Relaxed point defects in MoB3 (R-3m)

Each is one defect in a periodic cell, named by the atoms that it adds and removes. Nearby atoms may have rearranged, and its site needn't be the most stable one. Unless it was free, the lattice is the bulk crystal's, which may come from another functional.

Cu in place of one Mo atom (B72CuMo23), relaxed in r2SCAN:
96
Lattice="0 0 -9.3531 5.2049 9.0152 0 5.2049 -9.0152 0" pbc="T T T"
B 4.333 1.509 -9.351
B 6.082 1.509 -9.351
B 3.473 2.998 -9.351
B 6.942 2.998 -9.351
B 4.348 4.513 -9.351
B 6.067 4.513 -9.351
B 4.361 -7.529 -9.334
B 6.054 -7.529 -9.336
B 0.864 -1.474 -9.335
B 9.551 -1.474 -9.336
B 1.711 -0.007 -9.336
B 8.704 -0.007 -9.336
Mo 2.612 -4.502 -7.816
Mo 7.803 -4.502 -7.816
Mo 5.207 -3.004 -7.786
Mo 5.208 -0.006 -7.816
Mo 2.644 1.526 -7.755
Mo 7.771 1.526 -7.755
Mo 5.207 5.967 -7.755
Cu 0.006 0.002 -7.642
B 3.488 -6.009 -6.248
B 6.928 -6.009 -6.248
B 4.335 -4.511 -6.237
B 6.079 -4.511 -6.237
B 1.744 -2.99 -6.248
B 3.466 -3.005 -6.237
B 6.949 -3.005 -6.237
B 8.67 -2.991 -6.247
B 4.338 -1.495 -6.237
B 6.077 -1.495 -6.237
B 1.727 0.006 -6.224
B 3.465 -0.011 -6.248
B 6.95 -0.011 -6.247
B 8.688 0.005 -6.225
B 0.868 1.492 -6.224
B 4.353 1.503 -6.231
B 6.061 1.503 -6.231
B 9.547 1.492 -6.224
B 3.478 3.019 -6.231
B 6.936 3.018 -6.232
B 4.332 4.498 -6.231
B 6.082 4.498 -6.232
B 4.349 7.522 -6.225
B 6.066 7.522 -6.224
Mo 5.207 -5.993 -4.653
Mo 5.208 -3.004 -4.702
Mo 2.618 -1.509 -4.653
Mo 7.797 -1.509 -4.653
Mo 2.611 1.508 -4.71
Mo 7.804 1.508 -4.71
Mo 5.207 3.006 -4.657
Mo 5.208 6.004 -4.71
B 4.335 -4.5 -3.118
B 6.08 -4.5 -3.118
B 3.475 -3.011 -3.118
B 6.94 -3.011 -3.118
B 4.347 -1.5 -3.118
B 6.067 -1.499 -3.118
B 1.738 0.012 -3.129
B 3.481 0.009 -3.119
B 6.934 0.009 -3.119
B 8.677 0.012 -3.129
B 0.88 1.499 -3.129
B 4.336 1.499 -3.114
B 6.079 1.499 -3.114
B 9.535 1.499 -3.128
B 1.748 3.01 -3.119
B 3.467 3.005 -3.114
B 6.948 3.005 -3.114
B 8.667 3.01 -3.118
B 4.338 4.515 -3.114
B 6.077 4.515 -3.114
B 3.475 6.001 -3.119
B 6.94 6 -3.118
B 4.349 7.509 -3.129
B 6.066 7.508 -3.128
Mo 5.208 -6.017 -1.579
Mo 2.598 -1.497 -1.579
Mo 7.817 -1.497 -1.58
Mo 0.003 0.002 -1.625
Mo 5.207 3.006 -1.577
Mo 2.604 -4.507 -1.546
Mo 5.207 0.003 -1.545
Mo 2.606 4.508 -1.546
B 4.346 -4.514 -0.009
B 6.069 -4.514 -0.009
B 3.469 -2.994 -0.009
B 6.946 -2.994 -0.009
B 4.33 -1.503 -0.009
B 6.085 -1.502 -0.009
B 3.446 0.011 0
B 6.97 0.012 -0.001
B 1.733 2.978 0
B 8.682 2.978 0
B 3.495 6.03 -0.001
B 6.92 6.03 0

Cu in place of one B atom (B71CuMo24), relaxed in r2SCAN:
96
Lattice="0 0 -9.3531 5.2049 9.0152 0 5.2049 -9.0152 0" pbc="T T T"
B 6.061 -4.503 -9.351
B 6.933 3.006 -9.351
B 4.342 -4.513 -9.345
B 9.48 -1.505 -9.343
B 4.369 1.526 -9.344
B 1.744 3 -9.342
B 3.487 3.002 -9.339
B 8.661 3.011 -9.35
B 5.942 -7.353 -9.173
Mo 5.215 -3.004 -7.777
Mo 5.243 0.016 -7.791
Mo 10.323 0.045 -7.754
Mo 7.795 1.506 -7.775
Mo 2.607 4.517 -7.793
Mo 7.797 4.512 -7.818
Mo 5.195 6.019 -7.787
Mo 2.643 1.584 -7.705
B 0.87 -1.482 -6.254
B 1.735 0.003 -6.266
B 4.342 -7.506 -6.216
B 6.066 -7.499 -6.236
B 3.474 -5.997 -6.23
B 6.939 -5.989 -6.207
B 4.331 -4.51 -6.237
B 6.081 -4.512 -6.227
B 1.739 -2.994 -6.246
B 3.462 -2.997 -6.243
B 6.951 -3.001 -6.234
B 8.668 -3 -6.229
B 4.336 -1.489 -6.24
B 6.079 -1.494 -6.231
B 9.532 -1.492 -6.234
B 3.481 0.004 -6.235
B 6.934 -0.002 -6.213
B 8.668 -0.005 -6.215
B 4.362 1.513 -6.218
B 6.07 1.509 -6.219
B 3.489 3.03 -6.204
B 6.936 3.021 -6.23
B 4.336 4.511 -6.226
B 6.078 4.509 -6.236
Mo 5.211 -3.011 -4.707
Mo 2.603 -1.5 -4.663
Mo 7.806 -1.511 -4.657
Mo 2.603 1.5 -4.69
Mo 7.806 1.511 -4.696
Mo 5.205 6.009 -4.707
Mo 5.205 -6.009 -4.647
Mo 5.211 3.011 -4.646
B 4.336 -4.511 -3.128
B 6.078 -4.509 -3.117
B 3.489 -3.03 -3.149
B 6.936 -3.021 -3.123
B 4.362 -1.513 -3.135
B 6.07 -1.509 -3.134
B 1.735 -0.003 -3.087
B 3.481 -0.004 -3.118
B 6.934 0.002 -3.14
B 8.668 0.005 -3.138
B 0.87 1.482 -3.099
B 4.336 1.489 -3.113
B 6.079 1.494 -3.122
B 9.532 1.492 -3.119
B 1.739 2.994 -3.107
B 3.462 2.997 -3.11
B 6.951 3.001 -3.119
B 8.668 3 -3.124
B 4.331 4.51 -3.117
B 6.081 4.512 -3.126
B 3.474 5.997 -3.123
B 6.939 5.989 -3.146
B 4.342 7.506 -3.137
B 6.066 7.499 -3.117
Mo 5.195 -6.019 -1.566
Mo 2.607 -4.517 -1.56
Mo 2.643 -1.584 -1.648
Mo 7.795 -1.506 -1.578
Mo 5.243 -0.016 -1.562
Mo 10.323 -0.045 -1.599
Mo 5.215 3.004 -1.576
Mo 7.797 -4.512 -1.536
B 5.942 7.353 -0.18
B 1.744 -3 -0.011
B 3.487 -3.002 -0.014
B 6.933 -3.006 -0.002
B 8.661 -3.011 -0.003
B 4.369 -1.526 -0.009
B 6.101 -1.513 0
Cu 1.797 0 0
B 3.645 0 0
B 6.947 0 0
B 8.659 0 0
B 6.101 1.513 0
B 9.48 1.505 -0.01
B 4.342 4.513 -0.008
B 6.061 4.503 -0.002

Si in place of one Mo atom (B72Mo23Si), relaxed in r2SCAN:
96
Lattice="0 0 -9.3531 5.2049 9.0152 0 5.2049 -9.0152 0" pbc="T T T"
B 4.365 -7.544 -9.305
B 6.05 -7.544 -9.305
B 4.346 -4.513 -9.35
B 6.069 -4.513 -9.35
B 3.47 -2.995 -9.35
B 6.945 -2.995 -9.35
B 0.854 -1.463 -9.306
B 4.331 -1.503 -9.35
B 6.084 -1.503 -9.35
B 9.561 -1.463 -9.306
B 1.697 -0.004 -9.305
B 3.446 0.01 -9.342
B 6.969 0.01 -9.342
B 8.718 -0.004 -9.306
B 1.732 2.98 -9.342
B 8.683 2.98 -9.342
B 3.493 6.03 -9.342
B 6.922 6.03 -9.342
Mo 2.605 -4.506 -7.811
Mo 5.207 -3.004 -7.773
Si 0.002 0 -7.758
Mo 5.207 0.002 -7.811
Mo 2.646 1.528 -7.77
Mo 7.769 1.528 -7.77
Mo 2.605 4.509 -7.811
Mo 5.208 5.964 -7.77
B 4.356 -7.527 -6.272
B 6.059 -7.527 -6.272
B 0.864 -1.479 -6.272
B 9.551 -1.48 -6.272
B 1.716 -0.004 -6.272
B 8.699 -0.004 -6.272
B 3.487 -6.01 -6.248
B 6.928 -6.01 -6.248
B 4.335 -4.514 -6.234
B 6.08 -4.514 -6.234
B 1.743 -2.991 -6.248
B 3.463 -3.004 -6.234
B 6.952 -3.004 -6.234
B 8.672 -2.991 -6.248
B 4.336 -1.493 -6.234
B 6.079 -1.493 -6.234
B 3.464 -0.01 -6.248
B 6.951 -0.01 -6.248
B 4.35 1.504 -6.225
B 6.065 1.504 -6.225
B 3.478 3.015 -6.225
B 6.937 3.015 -6.225
B 4.335 4.5 -6.225
B 6.08 4.5 -6.225
Mo 5.208 -3.004 -4.696
Mo 2.592 1.497 -4.716
Mo 7.823 1.497 -4.716
Mo 5.208 3.007 -4.651
Mo 5.208 6.026 -4.716
Mo 5.208 -5.991 -4.646
Mo 2.62 -1.51 -4.646
Mo 7.795 -1.51 -4.646
B 4.335 -4.501 -3.112
B 6.08 -4.501 -3.112
B 3.475 -3.01 -3.112
B 6.94 -3.011 -3.112
B 4.347 -1.499 -3.112
B 6.068 -1.499 -3.112
B 1.739 0.011 -3.126
B 3.479 0.007 -3.122
B 6.936 0.008 -3.123
B 8.676 0.011 -3.126
B 0.878 1.5 -3.126
B 4.334 1.496 -3.119
B 6.081 1.496 -3.119
B 9.537 1.5 -3.126
B 1.746 3.009 -3.122
B 3.462 3.005 -3.119
B 6.953 3.005 -3.119
B 8.669 3.009 -3.122
B 4.336 4.519 -3.119
B 6.079 4.519 -3.119
B 3.475 6.003 -3.123
B 6.94 6.003 -3.122
B 4.347 7.509 -3.126
B 6.068 7.509 -3.126
Mo 5.208 -6.022 -1.568
Mo 2.593 -1.494 -1.569
Mo 7.821 -1.494 -1.569
Mo 0.003 0.001 -1.632
Mo 5.208 3.007 -1.585
Mo 2.606 -4.506 -1.533
Mo 5.208 0 -1.533
Mo 2.604 4.51 -1.533
B 4.334 1.51 -0.003
B 6.081 1.51 -0.003
B 3.475 2.999 -0.003
B 6.94 2.999 -0.003
B 4.348 4.511 -0.003
B 6.067 4.511 -0.003

Si in place of one B atom (B71Mo24Si), relaxed in r2SCAN:
96
Lattice="0 0 -9.3531 5.2049 9.0152 0 5.2049 -9.0152 0" pbc="T T T"
B 3.661 0.001 -9.352
B 8.653 0.001 -9.352
B 6.936 3.005 -9.351
B 5.966 -7.379 -9.286
B 6.943 -5.994 -9.343
B 4.345 -4.507 -9.348
B 8.662 -3.01 -9.35
B 6.103 -1.512 -9.347
B 9.49 -1.521 -9.348
B 4.382 1.537 -9.336
B 3.48 3.002 -9.347
B 6.062 4.496 -9.349
Mo 7.81 -4.501 -7.794
Mo 5.215 -3.002 -7.778
Mo 5.247 0.013 -7.778
Mo 10.355 -0.008 -7.776
Mo 7.799 1.503 -7.772
Mo 7.803 4.509 -7.805
Mo 5.185 6.002 -7.778
Mo 2.639 1.564 -7.729
B 4.345 -7.507 -6.226
B 6.066 -7.509 -6.22
B 3.476 -5.997 -6.234
B 6.939 -5.992 -6.215
B 4.334 -4.511 -6.238
B 6.078 -4.512 -6.233
B 1.742 -2.997 -6.244
B 3.463 -3 -6.242
B 6.952 -3.004 -6.231
B 8.666 -3.007 -6.225
B 0.865 -1.49 -6.237
B 4.34 -1.49 -6.239
B 6.085 -1.494 -6.228
B 9.533 -1.499 -6.223
B 1.734 0 -6.238
B 3.484 0.002 -6.225
B 6.941 -0.004 -6.215
B 8.677 -0.004 -6.218
B 4.361 1.509 -6.208
B 6.072 1.508 -6.217
B 3.481 3.028 -6.204
B 6.939 3.02 -6.227
B 4.338 4.505 -6.223
B 6.079 4.505 -6.231
Mo 5.208 -6.009 -4.661
Mo 5.209 -3.007 -4.701
Mo 2.605 -1.5 -4.667
Mo 7.813 -1.51 -4.66
Mo 2.605 1.503 -4.684
Mo 7.813 1.513 -4.691
Mo 5.208 6.012 -4.691
Mo 5.209 3.01 -4.65
B 4.338 -4.502 -3.129
B 6.079 -4.502 -3.12
B 3.481 -3.025 -3.147
B 6.939 -3.018 -3.124
B 4.361 -1.506 -3.143
B 6.072 -1.505 -3.134
B 1.734 0.003 -3.113
B 3.484 0.001 -3.126
B 6.941 0.007 -3.136
B 8.677 0.007 -3.133
B 0.866 1.493 -3.114
B 4.34 1.493 -3.113
B 6.085 1.497 -3.123
B 9.533 1.502 -3.128
B 1.742 3 -3.108
B 3.463 3.003 -3.109
B 6.952 3.007 -3.12
B 8.666 3.01 -3.126
B 4.334 4.514 -3.113
B 6.078 4.515 -3.119
B 3.476 6 -3.118
B 6.938 5.995 -3.137
B 4.345 7.51 -3.125
B 6.066 7.512 -3.131
Mo 5.185 -5.999 -1.573
Mo 2.605 -4.512 -1.557
Mo 2.639 -1.561 -1.623
Mo 7.799 -1.5 -1.579
Mo 5.247 -0.01 -1.573
Mo 10.355 0.011 -1.576
Mo 5.215 3.005 -1.573
Mo 7.803 -4.506 -1.546
B 5.966 7.382 -0.065
B 6.062 -4.493 -0.002
B 3.48 -2.999 -0.004
B 6.936 -3.002 0
B 4.382 -1.535 -0.015
Si 1.797 0.002 0.001
B 6.952 0.001 0.001
B 6.103 1.515 -0.004
B 9.49 1.523 -0.003
B 8.662 3.013 -0.001
B 4.345 4.51 -0.003
B 6.943 5.997 -0.008

Y in place of one Mo atom (B72Mo23Y), relaxed in r2SCAN:
96
Lattice="0 0 -9.3531 5.2049 9.0152 0 5.2049 -9.0152 0" pbc="T T T"
B 4.336 1.511 -9.351
B 6.079 1.512 -9.351
B 3.477 3 -9.351
B 6.938 3 -9.351
B 4.348 4.508 -9.351
B 6.067 4.509 -9.351
Mo 2.606 -4.506 -7.812
Mo 5.208 -3.004 -7.775
Y 0.003 0.001 -7.789
Mo 5.208 0.001 -7.812
Mo 2.627 1.517 -7.775
Mo 7.788 1.517 -7.775
Mo 2.605 4.509 -7.812
Mo 5.208 5.986 -7.775
B 3.471 -6.001 -6.223
B 6.944 -6.001 -6.223
B 4.336 -4.513 -6.234
B 6.079 -4.513 -6.234
B 1.744 -3.008 -6.223
B 3.465 -3.004 -6.234
B 6.95 -3.003 -6.234
B 8.671 -3.008 -6.223
B 4.336 -1.495 -6.234
B 6.079 -1.495 -6.234
B 3.48 -0.001 -6.223
B 6.935 -0.001 -6.223
B 4.352 1.507 -6.227
B 6.064 1.507 -6.227
B 3.481 3.015 -6.227
B 6.934 3.015 -6.227
B 4.337 4.498 -6.227
B 6.078 4.498 -6.227
B 4.333 -7.497 -6.127
B 0.879 -1.514 -6.127
B 1.753 0 -6.127
B 8.662 0 -6.127
B 0.877 1.518 -6.127
B 4.331 7.501 -6.127
Mo 5.207 -3.004 -4.693
Mo 2.638 1.523 -4.682
Mo 7.777 1.523 -4.682
Mo 5.208 5.974 -4.682
Mo 5.208 -5.96 -4.618
Mo 2.648 -1.526 -4.618
Mo 7.768 -1.526 -4.618
Mo 5.208 3.007 -4.648
B 4.331 -4.49 -3.113
B 6.084 -4.49 -3.113
B 3.482 -3.019 -3.113
B 6.933 -3.019 -3.113
B 4.358 -1.502 -3.113
B 6.057 -1.502 -3.113
B 1.741 0.009 -3.137
B 3.489 0.01 -3.122
B 6.926 0.01 -3.122
B 8.674 0.009 -3.137
B 0.878 1.503 -3.137
B 4.338 1.501 -3.1
B 6.077 1.501 -3.1
B 9.537 1.503 -3.137
B 1.753 3.016 -3.122
B 3.469 3.007 -3.1
B 6.946 3.007 -3.1
B 8.662 3.016 -3.122
B 4.338 4.512 -3.1
B 6.077 4.512 -3.1
B 3.472 5.993 -3.122
B 6.943 5.993 -3.122
B 4.345 7.508 -3.137
B 6.071 7.508 -3.137
Mo 5.208 -5.995 -1.613
Mo 2.617 -1.508 -1.613
Mo 7.798 -1.508 -1.613
Mo 0.003 0.001 -1.621
Mo 5.208 3.007 -1.571
Mo 2.606 -4.506 -1.538
Mo 5.208 0.001 -1.538
Mo 2.604 4.51 -1.538
B 4.336 -7.488 -0.088
B 6.079 -7.488 -0.088
B 0.888 -1.516 -0.088
B 9.527 -1.516 -0.088
B 1.76 -0.007 -0.088
B 8.655 -0.007 -0.088
B 4.348 -4.508 -0.009
B 6.067 -4.508 -0.009
B 3.475 -2.996 -0.009
B 6.941 -2.996 -0.009
B 4.334 -1.507 -0.009
B 6.081 -1.507 -0.009
B 3.463 0.01 -0.023
B 6.952 0.01 -0.023
B 1.74 2.994 -0.023
B 8.675 2.994 -0.023
B 3.485 6.016 -0.023
B 6.93 6.016 -0.023

Y in place of one B atom (B71Mo24Y), relaxed in r2SCAN:
96
Lattice="0 0 -9.3531 5.2049 9.0152 0 5.2049 -9.0152 0" pbc="T T T"
B 4.33 -4.522 -9.325
B 6.048 -4.489 -9.33
B 1.74 -2.976 -9.326
B 3.481 -3.017 -9.339
B 6.933 -3.004 -9.333
B 8.666 -3.005 -9.338
B 4.342 -1.538 -9.323
B 6.084 -1.521 -9.334
B 9.509 -1.503 -9.326
B 6.942 -0.02 -9.335
B 8.655 -0.018 -9.334
B 6.103 1.494 -9.332
B 9.474 1.487 -9.346
B 6.925 2.998 -9.332
B 8.654 2.997 -9.333
B 4.348 4.523 -9.341
B 6.064 4.511 -9.342
B 5.943 -7.415 -9.151
B 6.896 -5.982 -9.217
B 3.506 -0.081 -9.212
B 4.389 1.498 -9.227
B 3.519 3.026 -9.225
Mo 7.805 -4.487 -7.763
Mo 5.212 -3.015 -7.759
Mo 5.231 -0.02 -7.762
Mo 10.368 0.007 -7.782
Mo 7.793 1.487 -7.766
Mo 7.794 4.5 -7.801
Mo 5.204 6.02 -7.776
Mo 2.619 1.513 -7.711
B 1.733 -0.034 -6.274
B 4.343 -7.522 -6.221
B 6.054 -7.519 -6.243
B 6.925 -6.01 -6.211
B 4.326 -4.525 -6.233
B 6.074 -4.524 -6.213
B 3.458 -3.02 -6.233
B 6.948 -3.015 -6.204
B 8.668 -3.01 -6.208
B 0.87 -1.508 -6.24
B 4.337 -1.515 -6.213
B 6.078 -1.511 -6.202
B 3.472 -0.03 -6.229
B 6.943 -0.024 -6.203
B 8.682 -0.02 -6.22
B 4.355 1.485 -6.215
B 6.068 1.486 -6.21
B 3.475 2.999 -6.222
B 6.931 3.001 -6.229
B 8.673 3 -6.234
B 4.331 4.492 -6.22
B 6.071 4.49 -6.232
B 6.939 5.993 -6.233
B 4.335 7.507 -6.218
Mo 5.176 -6.014 -4.664
Mo 5.199 -3.028 -4.677
Mo 2.596 -1.542 -4.681
Mo 2.589 1.479 -4.713
Mo 7.807 1.492 -4.676
Mo 5.218 2.997 -4.664
Mo 5.2 5.991 -4.679
Mo 7.81 -1.517 -4.643
B 6.009 -7.562 -3.201
B 6.92 -5.996 -3.181
B 1.682 -0.066 -3.192
B 3.501 -0.058 -3.2
B 4.367 1.459 -3.182
B 3.459 3.019 -3.177
B 4.32 -4.517 -3.101
B 6.054 -4.505 -3.097
B 3.465 -3.033 -3.106
B 6.933 -3.029 -3.103
B 4.359 -1.544 -3.107
B 6.07 -1.523 -3.107
B 6.938 -0.012 -3.103
B 8.673 -0.013 -3.1
B 6.092 1.483 -3.098
B 9.505 1.487 -3.098
B 6.941 2.995 -3.098
B 8.657 2.997 -3.101
B 4.335 4.507 -3.1
B 6.074 4.493 -3.104
B 3.468 5.989 -3.099
B 6.93 5.976 -3.109
B 4.338 7.487 -3.104
B 6.05 7.46 -3.086
Mo 2.63 -1.56 -1.556
Mo 5.174 -6.018 -1.523
Mo 7.795 -4.517 -1.529
Mo 7.796 -1.519 -1.542
Mo 5.225 -0.034 -1.549
Mo 10.366 -0.037 -1.541
Y 2.553 1.409 -1.467
Mo 5.21 2.996 -1.527
Mo 7.801 4.503 -1.539
B 6.021 7.45 -0.083

Sb in place of one Mo atom (B72Mo23Sb), relaxed in r2SCAN:
96
Lattice="0 0 -9.3531 5.2049 9.0152 0 5.2049 -9.0152 0" pbc="T T T"
B 4.335 1.511 -9.346
B 6.08 1.511 -9.346
B 3.476 2.998 -9.346
B 6.939 2.999 -9.346
B 4.349 4.51 -9.346
B 6.066 4.51 -9.346
Mo 2.607 -4.505 -7.804
Mo 5.208 -3.004 -7.778
Sb 0.003 0.002 -7.773
Mo 5.208 0 -7.804
Mo 2.635 1.521 -7.77
Mo 7.78 1.521 -7.771
Mo 2.604 4.51 -7.804
Mo 5.207 5.976 -7.77
B 4.343 -7.501 -6.158
B 6.072 -7.501 -6.157
B 3.479 -6 -6.234
B 6.936 -6 -6.234
B 4.336 -4.511 -6.232
B 6.079 -4.511 -6.232
B 1.748 -3.002 -6.234
B 3.467 -3.004 -6.232
B 6.948 -3.004 -6.232
B 8.667 -3.002 -6.234
B 0.881 -1.504 -6.158
B 4.338 -1.496 -6.232
B 6.077 -1.496 -6.232
B 9.534 -1.504 -6.158
B 1.745 -0.006 -6.158
B 3.477 -0.009 -6.234
B 6.938 -0.008 -6.234
B 8.67 -0.006 -6.158
B 4.352 1.506 -6.229
B 6.063 1.506 -6.229
B 3.48 3.016 -6.229
B 6.935 3.016 -6.229
B 4.335 4.498 -6.229
B 6.08 4.498 -6.229
Mo 5.207 -3.004 -4.688
Mo 2.621 1.513 -4.695
Mo 7.794 1.513 -4.695
Mo 5.208 3.007 -4.652
Mo 5.208 5.993 -4.695
Mo 5.208 -5.962 -4.627
Mo 2.645 -1.524 -4.627
Mo 7.77 -1.524 -4.627
B 4.332 -4.493 -3.109
B 6.083 -4.493 -3.109
B 3.48 -3.017 -3.109
B 6.935 -3.017 -3.109
B 4.356 -1.501 -3.109
B 6.06 -1.501 -3.109
B 1.746 0.01 -3.141
B 3.489 0.008 -3.121
B 6.926 0.008 -3.121
B 8.669 0.01 -3.141
B 0.882 1.507 -3.141
B 4.337 1.499 -3.106
B 6.079 1.499 -3.106
B 9.533 1.507 -3.141
B 1.752 3.018 -3.121
B 3.467 3.006 -3.106
B 6.948 3.006 -3.106
B 8.663 3.017 -3.121
B 4.338 4.514 -3.106
B 6.077 4.514 -3.106
B 3.47 5.994 -3.121
B 6.945 5.994 -3.121
B 4.343 7.503 -3.141
B 6.072 7.503 -3.141
Mo 0.003 0.001 -1.674
Mo 5.208 -6.004 -1.591
Mo 2.609 -1.503 -1.591
Mo 7.806 -1.503 -1.591
Mo 5.207 3.007 -1.569
Mo 2.605 -4.506 -1.535
Mo 5.208 0.001 -1.535
Mo 2.605 4.509 -1.535
B 1.736 0.006 -0.081
B 8.679 0.006 -0.081
B 0.873 1.5 -0.081
B 9.542 1.5 -0.081
B 4.345 7.513 -0.081
B 6.07 7.514 -0.081
B 4.348 -4.509 0
B 6.068 -4.509 0
B 3.474 -2.996 0
B 6.941 -2.996 0
B 4.334 -1.506 0
B 6.082 -1.506 0
B 3.457 0.008 0.001
B 6.958 0.008 0
B 1.735 2.99 0.001
B 8.68 2.99 0.001
B 3.486 6.022 0
B 6.929 6.022 0.001

Sb in place of one B atom (B71Mo24Sb), relaxed in r2SCAN:
96
Lattice="0 0 -9.3531 5.2049 9.0152 0 5.2049 -9.0152 0" pbc="T T T"
B 6.046 -4.47 -9.35
B 4.331 -4.518 -9.326
B 1.734 -2.983 -9.323
B 3.471 -3.016 -9.332
B 6.934 -2.997 -9.33
B 8.666 -3.003 -9.336
B 4.346 -1.543 -9.341
B 6.085 -1.515 -9.328
B 9.516 -1.516 -9.332
B 6.952 -0.016 -9.334
B 8.661 -0.021 -9.329
B 6.115 1.496 -9.349
B 9.485 1.493 -9.35
B 3.503 3.014 -9.26
B 6.929 3 -9.332
B 8.659 2.996 -9.335
B 6.062 4.505 -9.341
B 6.891 -5.975 -9.229
B 3.505 -0.079 -9.199
B 4.4 1.521 -9.237
B 5.947 -7.408 -9.149
Mo 7.806 -4.487 -7.767
Mo 5.211 -3.008 -7.764
Mo 5.237 -0.009 -7.765
Mo 10.373 -0.019 -7.788
Mo 7.796 1.487 -7.762
Mo 7.795 4.5 -7.794
Mo 5.199 6.013 -7.779
Mo 2.621 1.516 -7.696
B 1.738 -0.037 -6.278
B 4.345 -7.52 -6.224
B 6.053 -7.522 -6.244
B 6.924 -6.002 -6.214
B 4.327 -4.523 -6.235
B 6.072 -4.519 -6.219
B 3.46 -3.019 -6.237
B 6.949 -3.012 -6.208
B 8.668 -3.009 -6.21
B 0.873 -1.512 -6.241
B 4.339 -1.513 -6.218
B 6.081 -1.508 -6.206
B 3.481 -0.029 -6.23
B 6.946 -0.024 -6.205
B 8.684 -0.022 -6.223
B 4.363 1.49 -6.212
B 6.073 1.487 -6.207
B 3.478 3.009 -6.224
B 6.934 3.003 -6.226
B 8.673 3.003 -6.234
B 4.333 4.496 -6.221
B 6.073 4.489 -6.231
B 6.942 5.991 -6.235
B 4.337 7.507 -6.216
Mo 5.178 -6.008 -4.668
Mo 5.201 -3.024 -4.676
Mo 2.601 -1.544 -4.684
Mo 2.596 1.484 -4.734
Mo 7.81 1.493 -4.675
Mo 5.216 3.001 -4.663
Mo 5.203 5.992 -4.675
Mo 7.812 -1.515 -4.648
B 6.022 -7.549 -3.213
B 1.669 -0.051 -3.248
B 3.506 -0.037 -3.209
B 4.343 1.472 -3.153
B 4.321 -4.51 -3.111
B 6.061 -4.508 -3.092
B 3.465 -3.027 -3.11
B 6.936 -3.03 -3.111
B 4.358 -1.535 -3.1
B 6.069 -1.519 -3.115
B 6.939 -0.007 -3.109
B 8.68 -0.011 -3.101
B 6.086 1.483 -3.095
B 9.511 1.49 -3.091
B 1.73 2.995 -3.15
B 3.455 3 -3.148
B 6.94 2.996 -3.109
B 8.654 2.999 -3.111
B 4.332 4.504 -3.095
B 6.073 4.496 -3.11
B 3.469 5.986 -3.104
B 6.932 5.978 -3.115
B 4.338 7.491 -3.104
B 6.052 7.466 -3.084
Mo 5.147 -5.981 -1.539
Mo 7.797 -4.496 -1.534
Mo 2.618 -1.567 -1.546
Mo 7.791 -1.519 -1.547
Mo 5.246 -0.036 -1.55
Mo 10.376 -0.04 -1.522
Mo 5.223 3.003 -1.537
Mo 7.801 4.499 -1.547
Sb 2.412 1.19 -1.312
B 4.347 4.523 -0.005
B 6.033 7.464 -0.036

Sn in place of one Mo atom (B72Mo23Sn), relaxed in r2SCAN:
96
Lattice="0 0 -9.3531 5.2049 9.0152 0 5.2049 -9.0152 0" pbc="T T T"
B 4.334 1.51 -9.346
B 6.081 1.511 -9.346
B 3.475 2.998 -9.346
B 6.94 2.998 -9.346
B 4.349 4.51 -9.346
B 6.067 4.511 -9.346
Mo 2.609 -4.504 -7.809
Mo 7.806 -4.504 -7.809
Mo 5.208 -3.004 -7.778
Sn 0.003 0.002 -7.776
Mo 5.208 -0.003 -7.809
Mo 2.633 1.52 -7.769
Mo 7.782 1.52 -7.769
Mo 5.208 5.979 -7.769
B 3.479 -6.002 -6.233
B 6.936 -6.002 -6.233
B 4.336 -4.511 -6.233
B 6.079 -4.511 -6.233
B 1.747 -3.001 -6.233
B 3.467 -3.004 -6.233
B 6.948 -3.004 -6.232
B 8.668 -3.001 -6.233
B 4.338 -1.496 -6.233
B 6.077 -1.496 -6.233
B 3.475 -0.008 -6.233
B 6.94 -0.008 -6.233
B 4.352 1.506 -6.231
B 6.063 1.506 -6.231
B 3.48 3.016 -6.231
B 6.935 3.016 -6.231
B 4.336 4.498 -6.231
B 6.08 4.498 -6.231
B 4.343 -7.503 -6.148
B 6.072 -7.503 -6.148
B 0.879 -1.503 -6.148
B 9.536 -1.503 -6.148
B 1.743 -0.005 -6.148
B 8.671 -0.005 -6.148
Mo 5.208 -3.004 -4.69
Mo 2.624 1.515 -4.697
Mo 7.791 1.515 -4.698
Mo 5.208 3.007 -4.653
Mo 5.208 5.99 -4.697
Mo 5.208 -5.96 -4.624
Mo 2.648 -1.526 -4.624
Mo 7.768 -1.526 -4.624
B 4.332 -4.493 -3.109
B 6.083 -4.493 -3.11
B 3.48 -3.017 -3.109
B 6.935 -3.017 -3.11
B 4.356 -1.501 -3.11
B 6.059 -1.501 -3.11
B 1.746 0.011 -3.14
B 3.489 0.009 -3.121
B 6.926 0.009 -3.122
B 8.669 0.01 -3.141
B 0.882 1.507 -3.14
B 4.337 1.5 -3.105
B 6.078 1.501 -3.105
B 9.533 1.507 -3.141
B 1.753 3.017 -3.121
B 3.468 3.006 -3.105
B 6.947 3.006 -3.105
B 8.662 3.017 -3.121
B 4.338 4.513 -3.105
B 6.077 4.513 -3.105
B 3.471 5.993 -3.121
B 6.944 5.993 -3.121
B 4.344 7.502 -3.141
B 6.071 7.502 -3.141
Mo 0.002 0.001 -1.681
Mo 5.207 -6.005 -1.595
Mo 2.608 -1.503 -1.595
Mo 7.807 -1.503 -1.595
Mo 5.207 3.006 -1.568
Mo 2.605 -4.506 -1.535
Mo 5.208 0.001 -1.535
Mo 2.605 4.509 -1.535
B 4.344 -7.514 -0.073
B 0.869 -1.496 -0.073
B 1.733 0 -0.073
B 8.682 0 -0.073
B 0.866 1.501 -0.073
B 4.341 7.519 -0.073
B 4.347 -4.511 -0.004
B 6.068 -4.511 -0.004
B 3.472 -2.995 -0.004
B 6.943 -2.995 -0.004
B 4.332 -1.505 -0.004
B 6.083 -1.505 -0.004
B 3.455 0.011 -0.007
B 6.96 0.011 -0.007
B 1.737 2.986 -0.007
B 8.678 2.986 -0.007
B 3.49 6.022 -0.007
B 6.925 6.022 -0.007
